Relaxed structures from a DFT study of cyclo[CH2CH2CHCHCH] adsorbed on Cu(111)

They can include metastable forms and reference structures, such as a clean host or a free molecule. Learned potentials proposed many of the starting structures, and made any amorphous part.

A slab (C5Cu64H7), relaxed in rev-vdW-DF2 with the first 32 atoms held:
76
Lattice="10.2041 0 0 -5.102 8.837 0 0 0 22.5" pbc="T T F"
Cu 1.276 0.736 6
Cu 3.826 0.736 6
Cu 6.378 0.736 6
Cu 8.929 0.736 6
Cu 0 2.946 6
Cu 2.551 2.946 6
Cu 5.102 2.946 6
Cu 7.653 2.946 6
Cu -1.276 5.155 6
Cu 1.275 5.155 6
Cu 3.826 5.155 6
Cu 6.378 5.155 6
Cu -2.551 7.364 6
Cu 0 7.364 6
Cu 2.551 7.364 6
Cu 5.102 7.364 6
Cu 0 0 8.083
Cu 2.551 0 8.083
Cu 5.102 0 8.083
Cu 7.653 0 8.083
Cu -1.276 2.209 8.083
Cu 1.275 2.209 8.083
Cu 3.826 2.209 8.083
Cu 6.378 2.209 8.083
Cu -2.551 4.418 8.083
Cu 0 4.418 8.083
Cu 2.551 4.418 8.083
Cu 5.102 4.418 8.083
Cu -3.827 6.628 8.083
Cu -1.276 6.628 8.083
Cu 1.276 6.628 8.083
Cu 3.826 6.628 8.083
Cu 2.518 1.494 10.145
Cu -1.308 3.698 10.14
Cu 1.244 3.699 10.134
Cu 3.792 3.698 10.135
Cu 6.346 3.698 10.138
Cu -2.584 5.912 10.145
Cu -0.029 5.917 10.143
Cu 2.518 5.905 10.128
Cu 5.068 5.916 10.14
Cu -3.856 8.125 10.139
Cu -1.306 8.125 10.144
Cu -0.057 1.488 10.174
Cu 5.088 1.487 10.164
Cu 7.615 1.471 10.212
Cu 1.24 8.145 10.17
Cu 3.792 8.147 10.176
Cu 2.507 7.342 12.143
Cu 1.249 0.763 12.203
Cu 3.765 0.761 12.203
Cu -0.02 2.998 12.181
Cu 2.511 2.975 12.205
Cu 5.048 2.996 12.178
Cu 7.62 3.024 12.166
Cu -1.311 5.197 12.207
Cu 1.235 5.175 12.201
Cu 3.79 5.172 12.196
Cu 6.336 5.192 12.21
Cu -2.59 7.39 12.212
Cu -0.053 7.382 12.196
Cu 5.085 7.383 12.185
Cu 6.278 0.76 12.366
Cu 8.926 0.763 12.376
H 3.125 7.288 14.232
H 7.89 2.594 14.343
C 6.41 0.911 14.448
C 7.721 1.509 14.382
C 8.744 0.568 14.582
H 5.572 1.551 14.74
H -0.446 0.849 14.867
H 0.838 7.614 14.885
C 3.003 8.088 15.001
C 1.506 8.428 15.2
H 3.478 7.68 15.908
H 1.309 8.619 16.272

A slab (C5Cu64H7), relaxed in rev-vdW-DF2 with the first 32 atoms held:
76
Lattice="10.2041 0 0 -5.102 8.837 0 0 0 22.5" pbc="T T F"
Cu 1.276 0.736 6
Cu 3.826 0.736 6
Cu 6.378 0.736 6
Cu 8.929 0.736 6
Cu 0 2.946 6
Cu 2.551 2.946 6
Cu 5.102 2.946 6
Cu 7.653 2.946 6
Cu -1.276 5.155 6
Cu 1.275 5.155 6
Cu 3.826 5.155 6
Cu 6.378 5.155 6
Cu -2.551 7.364 6
Cu 0 7.364 6
Cu 2.551 7.364 6
Cu 5.102 7.364 6
Cu 0 0 8.083
Cu 2.551 0 8.083
Cu 5.102 0 8.083
Cu 7.653 0 8.083
Cu -1.276 2.209 8.083
Cu 1.275 2.209 8.083
Cu 3.826 2.209 8.083
Cu 6.378 2.209 8.083
Cu -2.551 4.418 8.083
Cu 0 4.418 8.083
Cu 2.551 4.418 8.083
Cu 5.102 4.418 8.083
Cu -3.827 6.628 8.083
Cu -1.276 6.628 8.083
Cu 1.276 6.628 8.083
Cu 3.826 6.628 8.083
Cu -0.032 1.493 10.144
Cu 2.522 1.488 10.141
Cu 7.618 1.492 10.134
Cu -1.308 3.707 10.132
Cu 1.245 3.706 10.135
Cu -0.039 5.915 10.141
Cu 2.52 5.91 10.139
Cu -3.855 8.118 10.144
Cu -1.306 8.119 10.142
Cu 1.239 8.121 10.137
Cu 3.794 8.115 10.138
Cu 5.069 1.52 10.177
Cu 3.812 3.692 10.169
Cu 6.322 3.718 10.222
Cu -2.604 5.903 10.17
Cu 5.086 5.902 10.164
Cu 6.341 0.741 12.184
Cu 1.236 0.762 12.211
Cu 3.778 0.75 12.205
Cu 8.897 0.75 12.199
Cu 7.668 2.947 12.157
Cu -0.03 2.97 12.203
Cu 2.478 2.955 12.175
Cu -1.3 5.182 12.193
Cu 1.227 5.181 12.2
Cu 3.758 5.192 12.164
Cu -2.576 7.411 12.205
Cu -0.037 7.387 12.21
Cu 2.507 7.393 12.202
Cu 5.06 7.417 12.183
Cu 5.048 2.935 12.373
Cu 6.374 5.231 12.364
H 7.352 2.362 14.271
H 3.896 4.688 14.337
C 4.927 4.308 14.379
C 6.09 5.162 14.432
C 5.251 2.96 14.587
H 5.938 6.206 14.723
H 4.511 2.204 14.851
H -2.024 4.532 14.887
C 6.708 2.876 15.022
C 7.143 4.352 15.2
H 6.819 2.282 15.943
H 7.067 4.633 16.268

A slab (C5Cu64H7), relaxed in rev-vdW-DF2 with the first 32 atoms held:
76
Lattice="10.2041 0 0 -5.102 8.837 0 0 0 22.5" pbc="T T F"
Cu 1.276 0.736 6
Cu 3.826 0.736 6
Cu 6.378 0.736 6
Cu 8.929 0.736 6
Cu 0 2.946 6
Cu 2.551 2.946 6
Cu 5.102 2.946 6
Cu 7.653 2.946 6
Cu -1.276 5.155 6
Cu 1.275 5.155 6
Cu 3.826 5.155 6
Cu 6.378 5.155 6
Cu -2.551 7.364 6
Cu 0 7.364 6
Cu 2.551 7.364 6
Cu 5.102 7.364 6
Cu 0 0 8.083
Cu 2.551 0 8.083
Cu 5.102 0 8.083
Cu 7.653 0 8.083
Cu -1.276 2.209 8.083
Cu 1.275 2.209 8.083
Cu 3.826 2.209 8.083
Cu 6.378 2.209 8.083
Cu -2.551 4.418 8.083
Cu 0 4.418 8.083
Cu 2.551 4.418 8.083
Cu 5.102 4.418 8.083
Cu -3.827 6.628 8.083
Cu -1.276 6.628 8.083
Cu 1.276 6.628 8.083
Cu 3.826 6.628 8.083
Cu 5.069 1.496 10.142
Cu 7.62 1.496 10.141
Cu 6.347 3.703 10.144
Cu -2.587 5.91 10.132
Cu -0.033 5.907 10.138
Cu 2.519 5.906 10.141
Cu 5.069 5.906 10.136
Cu -3.859 8.115 10.126
Cu -1.312 8.125 10.141
Cu 1.242 8.121 10.146
Cu 3.797 8.125 10.142
Cu -0.032 1.518 10.178
Cu 2.519 1.519 10.17
Cu -1.281 3.693 10.175
Cu 1.242 3.68 10.213
Cu 3.777 3.697 10.162
Cu 1.243 0.713 12.144
Cu 3.799 0.753 12.192
Cu 6.336 0.762 12.211
Cu 8.869 0.756 12.189
Cu 5.083 2.97 12.202
Cu 7.6 2.971 12.203
Cu -1.336 5.205 12.176
Cu 1.233 5.233 12.165
Cu 3.803 5.203 12.181
Cu 6.338 5.183 12.204
Cu -2.589 7.383 12.202
Cu -0.046 7.404 12.207
Cu 2.514 7.403 12.207
Cu 5.061 7.383 12.196
Cu -0.072 2.965 12.388
Cu 2.572 2.971 12.368
H 0.572 0.625 14.314
H 0.867 4.799 14.345
C 2.379 3.147 14.448
C 1.057 3.717 14.386
C 0.053 2.755 14.587
H 3.204 3.803 14.741
H 2.882 1.014 14.851
H -0.966 3.021 14.869
C 0.713 1.457 15.038
C 2.215 1.817 15.192
H 0.268 1.096 15.98
H 2.444 2 16.259

A slab (C5Cu64H7), relaxed in rev-vdW-DF2 with the first 32 atoms held:
76
Lattice="10.2041 0 0 -5.102 8.837 0 0 0 22.5" pbc="T T F"
Cu 1.276 0.736 6
Cu 3.826 0.736 6
Cu 6.378 0.736 6
Cu 8.929 0.736 6
Cu 0 2.946 6
Cu 2.551 2.946 6
Cu 5.102 2.946 6
Cu 7.653 2.946 6
Cu -1.276 5.155 6
Cu 1.275 5.155 6
Cu 3.826 5.155 6
Cu 6.378 5.155 6
Cu -2.551 7.364 6
Cu 0 7.364 6
Cu 2.551 7.364 6
Cu 5.102 7.364 6
Cu 0 0 8.083
Cu 2.551 0 8.083
Cu 5.102 0 8.083
Cu 7.653 0 8.083
Cu -1.276 2.209 8.083
Cu 1.275 2.209 8.083
Cu 3.826 2.209 8.083
Cu 6.378 2.209 8.083
Cu -2.551 4.418 8.083
Cu 0 4.418 8.083
Cu 2.551 4.418 8.083
Cu 5.102 4.418 8.083
Cu -3.827 6.628 8.083
Cu -1.276 6.628 8.083
Cu 1.276 6.628 8.083
Cu 3.826 6.628 8.083
Cu -0.037 1.488 10.143
Cu 2.513 1.488 10.14
Cu 5.071 1.487 10.138
Cu 7.623 1.494 10.141
Cu 1.236 3.696 10.14
Cu 3.793 3.701 10.145
Cu 6.348 3.695 10.134
Cu 2.512 5.912 10.138
Cu 5.067 5.912 10.133
Cu 1.24 8.117 10.138
Cu 3.793 8.122 10.136
Cu -1.312 3.723 10.167
Cu -2.562 5.922 10.226
Cu -0.053 5.899 10.163
Cu -3.838 8.1 10.177
Cu -1.326 8.11 10.167
Cu 1.225 0.769 12.202
Cu 3.786 0.791 12.177
Cu 6.339 0.762 12.204
Cu 8.881 0.755 12.209
Cu -0.035 2.945 12.202
Cu 7.6 2.949 12.193
Cu 2.506 2.965 12.21
Cu 5.049 2.957 12.205
Cu 6.284 5.138 12.152
Cu 1.257 5.166 12.18
Cu 3.768 5.172 12.201
Cu -0.015 7.404 12.158
Cu 2.512 7.387 12.205
Cu 5.038 7.39 12.181
Cu -1.293 5.114 12.37
Cu -2.612 7.415 12.373
H 5.929 5.742 14.231
H -0.512 7.497 14.339
C -1.241 5.375 14.44
C -1.371 6.812 14.377
C -2.692 7.234 14.587
H -0.271 4.968 14.741
H 7.34 3.912 14.881
H -2.953 8.257 14.86
C 6.683 6.028 15.003
C -2.485 4.894 15.195
H 6.093 6.235 15.91
H -2.217 4.816 16.267
